Relaxed structures: RbGeF2Cl

One point defect at a time was put into RbGeF2Cl: Rb vacancy; Ar interstitial. The perfect cell has 40 atoms. Its lattice was held, and the atoms relaxed.

RbGeF2Cl (P21/m), relaxed in r2SCAN:
{"group": "P2_1/m", "cell": {"a": 5.562, "b": 6.136, "c": 7.356, "beta": 106.9}, "sites": [["Cl", "2e", 0.2025, 0.25, 0.1592], ["F", "4f", 0.2785, 0.5366, 0.6877], ["Ge", "2e", 0.3791, 0.75, 0.8676], ["Rb", "2e", 0.1448, 0.75, 0.3235]]}

A neutral Rb vacancy in RbGeF2Cl (P21/m), 40-atom cell, relaxed in r2SCAN:
39
Lattice="-3.4679 -6.1364 -7.016 3.4679 -6.1364 7.016 -7.6559 0 7.0864" pbc="T T T"
Rb -5.419 -7.539 -2.338
F -3.023 -5.961 -1.955
F -3.023 -3.244 -1.955
Cl -0.693 -10.739 -1.333
Cl -6.324 -4.602 -1.07
Ge -2.931 -4.602 -0.76
Cl -0.523 -4.602 -0.83
Cl -4.94 -7.693 0.918
Ge -2.618 -8.08 1.018
Ge -8.115 -7.818 1.003
Ge -2.618 -1.124 1.018
F -2.289 -6.646 2.078
F -2.289 -2.559 2.078
F -7.699 -6.507 2.185
Rb -5.522 -4.602 2.204
F -8.007 -9.097 2.306
Rb 0.458 -4.602 2.282
F -2.8 -9.19 2.422
Rb -1.951 -7.802 4.678
Rb -7.86 -7.582 4.815
F -5.356 -5.902 4.786
F 0.218 -5.913 4.793
F -5.356 -3.303 4.786
F 0.218 -3.291 4.793
Rb -7.86 -1.622 4.815
F -5.474 -12.056 4.948
F -5.474 -9.422 4.948
Cl -2.722 -4.602 5.811
Ge -5.068 -4.602 6.017
Ge 0.504 -4.602 6.03
Ge -5.254 -10.739 6.203
Cl -1.472 -7.648 7.934
Ge -4.647 -7.523 8.019
Cl -6.957 -7.784 8.199
Cl -6.957 -1.42 8.199
F -4.231 -8.834 9.201
F -4.539 -6.244 9.322
F 0.667 -6.151 9.438
Rb -1.919 -4.602 9.444

A neutral Ar interstitial in RbGeF2Cl (P21/m), 40-atom cell, relaxed in r2SCAN:
41
Lattice="-3.4679 -6.1364 -7.016 3.4679 -6.1364 7.016 -7.6559 0 7.0864" pbc="T T T"
Rb -3.063 -4.787 -4.989
Rb -5.861 -7.459 -2.427
F -3.59 -5.648 -2.394
Cl -0.87 -10.711 -1.354
Cl -6.307 -4.421 -1.028
Ge -2.55 -5.689 -0.898
F -3.274 -4.238 -0.13
Ge -7.854 -7.581 0.827
Ge -2.355 -1.567 0.799
Cl -4.734 -7.501 0.988
Ge -2.404 -8.098 1.181
F -2.016 -0.191 1.975
F -7.593 -8.88 2.083
F -7.823 -6.276 2.11
Rb -5.279 -4.415 2.12
F -2.078 -6.627 2.242
F -2.207 -2.788 2.161
Rb -5.294 -10.572 2.262
Rb 0.062 -4.635 2.28
F -2.715 -9.139 2.666
Ar 0.234 -8.503 4.253
Rb -7.554 -7.697 4.619
F -5.219 -11.958 4.739
F -5.235 -5.841 4.705
F -5.387 -3.214 4.735
Rb -7.519 -1.389 4.718
F 0.066 -3.047 4.804
F -5.324 -9.324 4.851
Rb -2.765 -7.387 4.859
F -0.181 -5.646 4.854
Cl -8.402 -4.533 5.133
Ge -5.313 -4.532 6.006
Ge -5.142 -10.689 6.075
Ge 0.238 -4.353 6.072
Cl -2.939 -4.33 6.076
Cl -6.866 -7.647 7.946
Ge -4.492 -7.472 7.959
Cl -6.779 -1.695 8.012
Cl -1.257 -7.459 8.139
F -4.303 -8.817 9.176
F -4.462 -6.199 9.268
